Relaxed structures: P-3m1 MgCl2(0001) on P63mc InN(0001)B

4 cells of MgCl2(0001) on 4 of InN(0001)B, with [2-1-10] along [11-20]; the film is strained by −2.1% and −2.1% in the plane and +2.8% along its normal. The learned potential PET-MAD placed the film on the substrate, for up to three pairs of terminations. DFT then relaxed up to 6 Å on each side of the interface, with the rest of the substrate held and the rest of the film rigid, and the same atoms of each slab alone.

The interface (32 Cl, 32 In, 16 Mg and 32 N atoms), relaxed in r2SCAN+rVV10:
112
Lattice="7.0808 0 0 3.5404 6.1322 0 0 0 60.48" pbc="T T F"
N 1.773 3.069 7.518
In 3.386 2.135 8.67
In 7.241 2.138 8.669
In 8.854 4.931 8.668
N 5.313 1.023 9.146
In 5.312 5.112 9.305
N 1.772 1.009 9.619
N 3.554 4.098 9.619
N 7.07 4.101 9.617
In 5.312 1.023 11.47
In 1.77 1.05 11.769
In 3.516 4.074 11.768
In 7.105 4.076 11.766
N 3.585 2.019 12.356
N 7.036 2.022 12.357
N 5.311 5.111 12.379
N 8.85 5.161 12.357
In 3.54 2.044 14.534
In 7.081 2.044 14.534
In 5.311 5.11 14.534
In 8.851 5.11 14.534
N 1.77 1.022 15.228
N 5.311 1.022 15.228
N 3.54 4.088 15.228
N 7.081 4.088 15.228
In 1.77 1.022 17.395
In 5.311 1.022 17.395
In 3.54 4.088 17.395
In 7.081 4.088 17.395
N 3.54 2.044 18.089
N 7.081 2.044 18.089
N 5.311 5.11 18.089
N 8.851 5.11 18.089
In 3.54 2.044 20.257
In 7.081 2.044 20.257
In 5.311 5.11 20.257
In 8.851 5.11 20.257
N 1.77 1.022 20.951
N 5.311 1.022 20.951
N 3.54 4.088 20.951
N 7.081 4.088 20.951
In 1.77 1.022 23.118
In 5.311 1.022 23.118
In 3.54 4.088 23.118
In 7.081 4.088 23.118
N 3.54 2.044 23.813
N 7.081 2.044 23.813
N 5.311 5.11 23.813
N 8.851 5.11 23.813
In 3.522 2.034 25.99
In 7.095 2.034 25.991
In 5.308 5.129 25.99
In 8.849 5.11 25.967
N 1.768 1.021 26.621
N 5.309 1.002 26.656
N 3.522 4.098 26.657
N 7.096 4.098 26.657
In 5.306 1.218 28.827
In 3.706 3.99 28.829
In 6.907 3.99 28.827
In 1.766 1.022 28.851
N 3.505 2.026 29.413
N 7.108 2.026 29.412
N 5.306 5.146 29.415
Cl 1.759 1.038 32.358
Cl 5.3 1.02 32.36
Cl 3.513 4.114 32.359
Cl 7.086 4.114 32.359
Mg 3.522 2.056 33.738
Mg 7.077 2.057 33.738
Mg 5.299 5.135 33.737
Mg 8.839 5.127 33.791
Cl 5.299 3.083 35.125
Cl 3.522 0.02 35.157
Cl 7.076 0.02 35.157
Cl 8.84 3.075 35.157
Cl 3.522 2.07 38.272
Cl 7.062 2.07 38.272
Cl 5.292 5.136 38.272
Cl 8.832 5.136 38.272
Mg 3.522 0.026 39.668
Mg 7.062 0.026 39.668
Mg 5.292 3.092 39.668
Mg 8.832 3.092 39.668
Cl 1.752 1.048 41.065
Cl 5.292 1.048 41.065
Cl 3.522 4.114 41.065
Cl 7.062 4.114 41.065
Cl 3.522 2.07 44.28
Cl 7.062 2.07 44.28
Cl 5.292 5.136 44.28
Cl 8.832 5.136 44.28
Mg 3.522 0.026 45.677
Mg 7.062 0.026 45.677
Mg 5.292 3.092 45.677
Mg 8.832 3.092 45.677
Cl 1.752 1.048 47.074
Cl 5.292 1.048 47.074
Cl 3.522 4.114 47.074
Cl 7.062 4.114 47.074
Cl 3.521 2.063 50.17
Cl 7.062 2.063 50.17
Cl 5.291 5.129 50.17
Cl 8.832 5.129 50.17
Mg 3.521 0.021 51.563
Mg 7.061 0.021 51.563
Mg 5.291 3.087 51.563
Mg 8.831 3.087 51.563
Cl 1.754 1.043 52.966
Cl 5.294 1.043 52.966
Cl 3.524 4.109 52.966
Cl 7.064 4.109 52.966

The strained slab of P-3m1 MgCl2(0001) alone (32 Cl and 16 Mg atoms), relaxed in r2SCAN+rVV10:
48
Lattice="7.0808 0 0 3.5404 6.1322 0 0 0 34.56" pbc="T T F"
Cl 3.547 2.065 6.962
Cl 7.086 2.065 6.965
Cl 5.319 5.132 6.964
Cl 8.858 5.131 6.965
Mg 1.776 1.046 8.367
Mg 5.314 1.045 8.369
Mg 3.546 4.11 8.369
Mg 7.086 4.111 8.368
Cl 3.546 0.021 9.762
Cl 7.087 0.022 9.76
Cl 5.318 3.088 9.762
Cl 8.858 3.089 9.762
Cl 1.783 1.049 12.903
Cl 5.323 1.049 12.903
Cl 3.553 4.115 12.903
Cl 7.094 4.115 12.903
Mg 3.553 0.026 14.3
Mg 7.094 0.026 14.3
Mg 5.323 3.093 14.3
Mg 8.864 3.093 14.3
Cl 3.553 2.071 15.697
Cl 7.094 2.071 15.697
Cl 5.323 5.137 15.697
Cl 8.864 5.137 15.697
Cl 1.783 1.049 18.912
Cl 5.323 1.049 18.912
Cl 3.553 4.115 18.912
Cl 7.094 4.115 18.912
Mg 3.553 0.026 20.309
Mg 7.094 0.026 20.309
Mg 5.323 3.093 20.309
Mg 8.864 3.093 20.309
Cl 3.553 2.071 21.706
Cl 7.094 2.071 21.706
Cl 5.323 5.137 21.706
Cl 8.864 5.137 21.706
Cl 1.782 1.055 24.802
Cl 5.323 1.055 24.802
Cl 3.552 4.121 24.802
Cl 7.093 4.121 24.802
Mg 3.552 0.031 26.194
Mg 7.092 0.031 26.194
Mg 5.322 3.098 26.194
Mg 8.863 3.098 26.194
Cl 3.555 2.076 27.598
Cl 7.095 2.076 27.598
Cl 5.325 5.142 27.598
Cl 8.866 5.142 27.598

The interface (32 Cl, 32 In, 16 Mg and 32 N atoms), relaxed in r2SCAN+rVV10:
112
Lattice="7.0808 0 0 3.5404 6.1322 0 0 0 57.6" pbc="T T F"
In 1.82 0.994 6.54
In 5.258 0.995 6.543
In 7.084 4.152 6.542
N 7.08 2.046 6.861
N 3.538 2.089 6.859
N 5.274 5.089 6.856
N 8.891 5.092 6.856
In 3.54 2.089 9.015
In 5.272 5.088 9.014
In 8.889 5.09 9.013
In 7.081 2.046 9.142
N 1.778 1.018 9.718
N 5.302 1.019 9.718
N 7.082 4.099 9.718
N 3.539 4.089 9.763
In 1.77 1.022 11.896
In 5.311 1.022 11.896
In 3.54 4.088 11.896
In 7.081 4.088 11.896
N 3.54 2.044 12.591
N 7.081 2.044 12.591
N 5.311 5.11 12.591
N 8.851 5.11 12.591
In 3.54 2.044 14.758
In 7.081 2.044 14.758
In 5.311 5.11 14.758
In 8.851 5.11 14.758
N 1.77 1.022 15.452
N 5.311 1.022 15.452
N 3.54 4.088 15.452
N 7.081 4.088 15.452
In 1.77 1.022 17.619
In 5.311 1.022 17.619
In 3.54 4.088 17.619
In 7.081 4.088 17.619
N 3.54 2.044 18.314
N 7.081 2.044 18.314
N 5.311 5.11 18.314
N 8.851 5.11 18.314
In 3.54 2.044 20.481
In 7.081 2.044 20.481
In 5.311 5.11 20.481
In 8.851 5.11 20.481
N 1.77 1.022 21.175
N 5.311 1.022 21.175
N 3.54 4.088 21.175
N 7.081 4.088 21.175
In 7.081 4.088 23.298
In 1.805 1.042 23.355
In 5.277 1.042 23.355
In 3.541 4.049 23.355
N 7.081 2.042 23.945
N 5.309 5.111 23.945
N 8.853 5.111 23.945
N 3.541 2.044 24.255
In 7.081 2.171 26.085
In 5.42 5.048 26.085
In 8.743 5.048 26.085
In 3.541 2.045 26.558
N 1.642 0.949 26.938
N 5.44 0.949 26.939
N 7.081 4.089 26.879
N 3.541 4.237 26.939
In 0.001 0.001 28.049
Cl 3.545 2.059 30.477
Cl 7.085 2.067 30.486
Cl 5.323 5.12 30.487
Cl 8.848 5.12 30.488
Mg 1.784 1.042 31.878
Mg 5.306 1.042 31.878
Mg 3.545 4.091 31.88
Mg 7.085 4.102 31.902
Cl 3.545 0.016 33.285
Cl 7.085 0.015 33.269
Cl 5.314 3.08 33.286
Cl 8.857 3.08 33.286
Cl 1.778 1.042 36.4
Cl 5.318 1.042 36.4
Cl 3.548 4.108 36.4
Cl 7.089 4.108 36.4
Mg 3.548 0.019 37.797
Mg 7.089 0.019 37.797
Mg 5.318 3.086 37.797
Mg 8.859 3.086 37.797
Cl 3.548 2.064 39.194
Cl 7.089 2.064 39.194
Cl 5.318 5.13 39.194
Cl 8.859 5.13 39.194
Cl 1.778 1.042 42.409
Cl 5.318 1.042 42.409
Cl 3.548 4.108 42.409
Cl 7.089 4.108 42.409
Mg 3.548 0.019 43.806
Mg 7.089 0.019 43.806
Mg 5.318 3.086 43.806
Mg 8.859 3.086 43.806
Cl 3.548 2.064 45.203
Cl 7.089 2.064 45.203
Cl 5.318 5.13 45.203
Cl 8.859 5.13 45.203
Cl 1.777 1.048 48.299
Cl 5.318 1.048 48.299
Cl 3.547 4.114 48.299
Cl 7.088 4.114 48.299
Mg 3.547 0.024 49.692
Mg 7.088 0.024 49.692
Mg 5.317 3.091 49.692
Mg 8.858 3.091 49.692
Cl 3.55 2.069 51.095
Cl 7.09 2.069 51.095
Cl 5.32 5.135 51.095
Cl 8.861 5.135 51.095
